Relaxed surfaces of TlSbTeO6 (P-31c)

Miller indices refer to the conventional cell with roughly a = 5.3 Å, c = 12.5 Å. A slab's termination, or an adsorbate's site, needn't be the most stable one. Unless it was free, the lattice is the bulk crystal's, which may come from another functional.

A (0001) slab (24 O, 4 Sb, 4 Te and 4 Tl atoms), relaxed in r2SCAN:
36
Lattice="5.2609 0 0 0 9.1121 0 0 0 26.9564" pbc="T T F"
Tl 0.011 9.094 7.604
O 2.007 0.025 9.24
O 1.64 2.75 9.213
O 1.584 6.318 9.237
O 4.228 1.682 9.251
O 4.635 4.608 9.251
O 4.304 7.398 9.276
Te 2.613 1.53 10.344
Sb 0.003 3.053 10.314
Te 0.016 6.063 10.338
Sb 2.626 7.578 10.364
O 3.219 0.044 11.438
O 1.028 1.737 11.441
O 3.605 2.799 11.413
O 0.633 4.586 11.441
O 3.686 6.282 11.44
O 0.98 7.332 11.468
Tl 0.002 0.004 13.487
Tl 2.629 4.552 13.47
O 4.286 1.757 15.543
O 1.602 2.819 15.515
O 4.672 4.512 15.518
O 1.651 6.336 15.489
O 4.205 7.386 15.516
O 1.998 9.083 15.516
Sb 2.628 1.503 16.642
Te 0.017 3.026 16.613
Sb 0.005 6.09 16.592
Te 2.615 7.605 16.619
O 0.991 1.806 17.743
O 3.663 2.874 17.705
O 0.623 4.531 17.716
O 3.587 6.27 17.681
O 1.046 7.35 17.719
O 3.256 9.06 17.705
Tl 2.619 4.574 19.353

A (10-12) slab (36 O, 6 Sb, 6 Te and 6 Tl atoms), relaxed in r2SCAN:
54
Lattice="5.2609 0 0 0 15.5143 0 0 0 24.2311" pbc="T T F"
O 2.71 8.36 6.877
O 0.393 0.81 7.172
O 4.147 5.949 7.435
O 1.645 13.64 7.485
Te 2.602 6.981 8.004
Tl 2.336 2.297 8.079
O 1.581 5.344 8.073
Sb 0.056 14.755 8.059
O 4.265 13.054 8.182
Tl 0.099 10.334 8.422
O 1.009 7.642 8.934
O 3.575 15.366 8.888
Sb 5.217 5.959 9.1
Te 2.659 13.676 9.111
O 4.59 4.136 9.635
O 3.614 7.085 9.624
O 2.098 11.869 9.598
O 1.083 14.65 9.738
O 3.318 13.601 10.938
O 1.528 3.076 10.988
O 0.582 5.829 10.998
O 4.362 10.807 11.047
Te 5.197 4.067 11.483
Sb 2.697 11.807 11.531
O 4.219 2.432 11.846
O 1.649 10.147 11.902
Tl 2.63 7.487 12.116
Tl 0 15.244 12.116
O 3.612 4.826 12.329
O 1.042 12.541 12.385
Sb 2.564 3.166 12.7
Te 0.064 10.906 12.748
O 0.899 4.166 13.184
O 4.679 9.144 13.233
O 3.733 11.897 13.243
O 1.943 1.373 13.293
O 4.178 0.324 14.494
O 3.163 3.104 14.633
O 1.647 7.888 14.607
O 0.671 10.837 14.596
Te 2.602 1.297 15.12
Sb 0.044 9.015 15.131
O 4.252 7.332 15.297
O 1.686 15.121 15.343
Tl 5.161 4.639 15.809
O 0.996 1.919 16.049
Sb 5.205 0.218 16.172
Te 2.659 7.993 16.227
O 3.68 9.629 16.158
Tl 2.925 12.676 16.152
O 3.615 1.333 16.746
O 1.114 9.024 16.796
O 4.867 14.163 17.059
O 2.551 6.613 17.354

A (10-10) slab (36 O, 6 Sb, 6 Te and 6 Tl atoms), relaxed in r2SCAN:
54
Lattice="5.2609 0 0 0 12.5564 0 0 0 28.1433" pbc="T T F"
Tl 3.148 0.146 6.968
O 0.018 10.385 7.079
O 4.956 1.853 7.187
Sb 0.044 2.626 8.817
Te 5.213 9.904 8.799
O 1.5 8.736 8.894
O 3.719 3.874 8.97
O 1.794 1.668 9.113
O 3.615 10.972 9.176
O 4.195 8.589 9.772
O 1.092 3.965 9.867
O 0.948 10.885 10.104
O 4.28 1.767 10.265
Te 2.696 2.919 10.277
Sb 2.569 9.681 10.266
Tl 5.254 6.176 11.498
O 3.226 4.134 11.706
O 1.973 8.455 11.733
O 2.008 1.942 11.818
O 3.218 10.623 11.907
Tl 5.243 0.012 12.084
Sb 2.591 3.104 13.318
Te 2.596 9.438 13.303
O 0.928 4.196 13.493
O 4.183 8.338 13.454
O 1.014 10.533 13.583
O 4.232 2 13.65
O 1.601 8.278 14.493
O 3.644 4.255 14.56
O 1.553 2.06 14.689
O 3.559 10.474 14.651
Te 5.226 3.159 14.84
Sb 5.221 9.382 14.825
Tl 2.613 6.29 16.059
O 0.587 4.345 16.236
O 4.639 8.22 16.325
O 4.604 2.177 16.41
O 0.596 10.412 16.437
Tl 2.624 12.454 16.645
Sb 5.199 3.403 17.877
O 1.649 8.045 17.878
Te 0.065 9.197 17.866
O 3.578 4.606 18.04
O 3.723 10.243 18.276
O 1.565 2.311 18.371
O 0.985 4.694 18.967
O 4.424 7.946 19.03
O 4.131 2.457 19.249
O 1.089 10.152 19.174
Te 2.582 3.626 19.345
Sb 2.674 8.904 19.327
O 2.326 8.131 20.956
O 2.648 4.107 21.064
Tl 0.518 6.424 21.175

A (11-24) slab (72 O, 12 Sb, 12 Te and 12 Tl atoms), relaxed in r2SCAN:
108
Lattice="9.1121 0 0 0 16.382 0 0 0 24.9556" pbc="T T F"
O 0.064 4.654 6.99
O 9.048 12.845 6.99
O 2.608 2.53 7.07
O 6.504 10.721 7.07
O 6.678 2.205 7.283
O 2.434 10.396 7.283
Tl 8.821 0.021 7.542
Tl 0.291 8.212 7.542
O 6.472 5.295 7.596
O 2.633 5.384 7.577
O 2.64 13.486 7.596
O 6.48 13.575 7.577
Sb 7.637 3.669 7.833
Te 1.57 3.771 7.831
Sb 1.475 11.86 7.833
Te 7.542 11.962 7.831
O 0.14 2.601 8.439
O 8.972 10.792 8.439
Tl 4.619 1.639 8.888
Tl 4.493 9.83 8.888
O 4.684 6.973 9.083
O 4.428 15.164 9.083
Te 6.159 5.751 9.448
Te 2.954 13.942 9.448
Sb 3.122 5.787 9.465
O 7.457 7.2 9.452
O 1.8 7.299 9.53
Sb 5.99 13.978 9.465
O 1.655 15.391 9.452
O 7.312 15.49 9.53
O 1.891 4.189 9.663
O 7.396 4.253 9.69
O 4.662 4.539 9.719
O 1.716 12.444 9.69
O 7.221 12.38 9.663
O 4.45 12.73 9.719
O 9.012 0.544 11.2
O 0.1 8.735 11.2
O 6.299 6.04 11.361
O 2.898 6.088 11.42
Sb 7.661 7.491 11.449
O 2.813 14.231 11.361
O 6.214 14.279 11.42
Sb 1.451 15.682 11.449
O 6.253 0.777 11.519
Te 1.587 7.514 11.479
O 2.859 8.968 11.519
Te 7.525 15.705 11.479
O 2.767 0.793 11.551
O 6.345 8.984 11.551
Tl 0.002 3.387 11.654
O 0.115 6.263 11.67
Tl 9.11 11.578 11.654
O 8.997 14.454 11.67
O 4.441 2.184 13.286
Tl 4.554 5.06 13.302
O 4.671 10.375 13.286
Tl 4.558 13.251 13.302
O 1.789 7.654 13.404
O 7.415 7.67 13.437
O 7.324 15.845 13.404
O 1.697 15.861 13.437
Te 2.969 0.933 13.477
Sb 6.007 0.956 13.507
O 1.658 2.36 13.536
Sb 3.105 9.147 13.507
Te 6.143 9.124 13.477
O 7.454 10.551 13.536
O 7.369 2.407 13.595
O 1.743 10.598 13.595
O 4.657 7.903 13.756
O 4.456 16.094 13.756
O 9.006 3.908 15.237
O 0.106 12.099 15.237
O 6.272 4.195 15.266
O 2.665 4.258 15.293
O 2.84 12.386 15.266
O 6.447 12.449 15.293
O 2.756 1.148 15.426
O 6.356 9.339 15.426
O 6.211 1.247 15.504
Sb 1.434 2.661 15.49
Te 7.51 2.696 15.508
O 2.901 9.438 15.504
Te 1.602 10.887 15.508
Sb 7.678 10.852 15.49
O 8.984 1.474 15.873
O 0.128 9.665 15.873
Tl 9.049 6.809 16.068
Tl 0.063 15 16.068
O 4.416 5.846 16.517
O 4.696 14.037 16.517
Te 2.986 4.676 17.124
Sb 6.031 4.778 17.122
Te 6.127 12.867 17.124
Sb 3.081 12.969 17.122
Tl 4.265 0.235 17.413
O 1.924 3.063 17.379
O 7.196 3.152 17.36
Tl 4.847 8.426 17.413
O 1.916 11.343 17.36
O 7.189 11.254 17.379
O 6.99 6.243 17.673
O 2.122 14.434 17.673
O 1.948 5.918 17.885
O 7.164 14.109 17.885
O 4.492 3.794 17.966
O 4.62 11.985 17.966

A (11-20) slab (48 O, 8 Sb, 8 Te and 8 Tl atoms), relaxed in r2SCAN:
72
Lattice="9.1121 0 0 0 12.5564 0 0 0 24.3749" pbc="T T F"
O 6.416 2.527 6.89
O 2.576 2.693 6.917
O 2.696 8.806 6.89
O 6.536 8.972 6.917
Tl 4.558 1.007 7.344
Tl 4.554 7.286 7.344
O 0.035 1.781 7.891
O 9.077 8.059 7.891
Sb 7.564 2.961 8.246
Sb 1.548 9.239 8.246
Te 1.481 2.988 8.304
Te 7.631 9.266 8.304
O 0.003 4.249 8.357
O 9.109 10.527 8.357
O 2.562 4.292 9.274
O 6.445 4.283 9.297
O 2.667 10.561 9.297
O 6.55 10.57 9.274
O 1.829 1.953 9.872
O 7.283 8.232 9.872
O 7.322 2.007 9.956
O 1.79 8.285 9.956
O 4.603 2.196 10.138
O 4.509 8.474 10.138
Tl 0.006 6.208 10.697
Tl 9.106 12.486 10.697
Sb 3.054 3.215 10.881
Te 6.088 3.222 10.865
Te 3.024 9.5 10.865
Sb 6.059 9.494 10.881
O 4.606 4.32 11.499
O 4.506 10.598 11.499
O 1.658 4.188 11.93
O 7.419 4.219 11.868
O 1.693 10.497 11.868
O 7.454 10.466 11.93
O 6.214 2.09 12.445
O 2.898 8.369 12.445
O 2.863 2.059 12.506
O 6.249 8.338 12.506
O 0.05 1.958 12.876
O 9.062 8.236 12.876
Te 1.532 3.056 13.51
Sb 7.61 3.063 13.494
Sb 1.503 9.341 13.494
Te 7.58 9.334 13.51
Tl 4.563 0.07 13.678
Tl 4.55 6.348 13.678
O 0.047 4.082 14.237
O 9.065 10.36 14.237
O 2.766 4.271 14.418
O 6.346 10.549 14.418
O 6.385 4.325 14.503
O 2.727 10.603 14.503
O 1.889 1.995 15.078
O 7.119 1.987 15.101
O 1.994 8.265 15.101
O 7.223 8.273 15.078
O 4.559 2.029 16.018
O 4.553 8.307 16.018
Sb 3.008 3.317 16.129
Te 6.037 3.29 16.071
Te 3.075 9.569 16.071
Sb 6.104 9.595 16.129
O 4.592 4.497 16.484
O 4.521 10.776 16.484
Tl 0.002 5.271 17.031
Tl 9.11 11.549 17.031
O 7.132 3.585 17.458
O 1.86 3.751 17.485
O 1.98 9.863 17.458
O 7.252 10.029 17.485

A (11-22) slab (60 O, 10 Sb, 10 Te and 10 Tl atoms), relaxed in r2SCAN:
90
Lattice="9.1121 0 0 0 13.614 0 0 0 26.5305" pbc="T T F"
O 1.885 1.989 7.317
O 7.201 2.113 7.293
Tl 0.392 5.954 7.298
O 6.556 8.18 7.625
O 2.373 7.859 7.731
O 4.609 4.092 8.04
O 9.041 10.269 8.182
Tl 0.06 0.624 8.311
Sb 3.067 2.839 8.424
O 4.648 1.624 8.503
Te 6.095 2.902 8.461
Sb 1.472 9.112 8.739
Te 7.538 9.179 8.741
O 1.924 4.473 8.908
O 7.202 4.471 8.866
O 8.983 7.896 9.004
O 2.674 10.683 8.984
O 6.422 10.74 8.953
Tl 4.504 6.9 9.1
O 6.407 2.555 10.304
O 2.814 2.616 10.357
O 0.084 2.848 10.495
O 7.227 9.029 10.615
O 1.727 9.085 10.682
Te 1.575 4.065 10.784
Sb 7.641 4.088 10.786
O 4.458 9.342 10.806
O 0.096 5.324 10.907
Te 2.969 10.587 10.904
Sb 6.002 10.618 10.905
O 4.44 11.859 10.908
O 2.86 5.403 11.324
O 1.687 11.97 11.284
O 6.306 5.434 11.393
O 7.33 12.019 11.356
Tl 4.547 0.903 11.961
Tl 9.082 7.835 12.356
O 1.73 3.586 12.654
O 7.414 3.604 12.708
O 2.813 10.321 12.83
O 6.228 10.343 12.879
O 4.633 3.685 13.029
O 9.015 10.481 13.179
Sb 3.087 4.928 13.265
Te 6.103 4.928 13.265
Sb 1.461 11.735 13.265
Te 7.535 11.735 13.265
O 9.015 12.99 13.352
O 4.633 6.172 13.501
O 2.813 13.149 13.701
O 6.228 13.128 13.652
O 7.414 6.253 13.823
O 1.73 6.271 13.877
Tl 9.082 2.022 14.174
Tl 4.547 8.954 14.57
O 6.306 4.422 15.137
O 2.86 4.454 15.207
O 1.687 11.501 15.247
O 7.33 11.451 15.174
O 0.096 4.533 15.623
O 4.44 11.612 15.623
Te 2.969 12.883 15.626
Sb 6.002 12.852 15.625
O 4.458 0.514 15.724
Te 1.575 5.791 15.747
Sb 7.641 5.768 15.745
O 1.727 0.772 15.848
O 7.227 0.828 15.916
O 0.084 7.009 16.035
O 2.814 7.24 16.174
O 6.407 7.302 16.227
Tl 4.504 2.956 17.431
O 8.983 1.96 17.527
O 2.674 12.788 17.547
O 1.924 5.383 17.623
O 6.422 12.73 17.577
O 7.202 5.385 17.664
Sb 1.472 0.745 17.792
Te 7.538 0.677 17.79
O 4.648 8.232 18.028
Sb 3.067 7.018 18.107
Te 6.095 6.955 18.069
Tl 0.06 9.233 18.219
O 9.041 13.201 18.349
O 4.609 5.764 18.49
O 2.373 1.997 18.8
O 6.556 1.676 18.905
Tl 0.392 3.902 19.233
O 7.201 7.744 19.237
O 1.885 7.868 19.213
